Relaxed surfaces of Ag3BiTe4 (R3m)

Miller indices refer to the conventional cell with roughly a = 4.5 Å, c = 43.4 Å. A slab's termination, or an adsorbate's site, needn't be the most stable one. Unless it was free, the lattice is the bulk crystal's, which may come from another functional.

A (0001) slab (Ag3BiTe4), relaxed in r2SCAN+rVV10 with the first 4 atoms held:
8
Lattice="4.6057 0 0 -2.3028 3.9886 0 0 0 25.1408" pbc="T T F"
Te 0 2.659 10.764
Ag 0 0 11.626
Ag 0 2.659 13.729
Te 0 0 14.526
Te 0 0 7.182
Bi 2.303 1.33 8.723
Te 0 0 17.36
Ag 0 2.659 17.405

A (0001) slab (Ag3BiTe4), relaxed in r2SCAN+rVV10 with the first 4 atoms held:
8
Lattice="4.6057 0 0 -2.3028 3.9886 0 0 0 25.875" pbc="T T F"
Te 2.303 1.33 10.823
Ag 0 0 11.412
Te 0 0 14.249
Bi 2.303 1.33 15.807
Ag 0 0 8.014
Te 2.303 1.33 8.025
Te 0 2.659 17.836
Ag 0 0 18.308
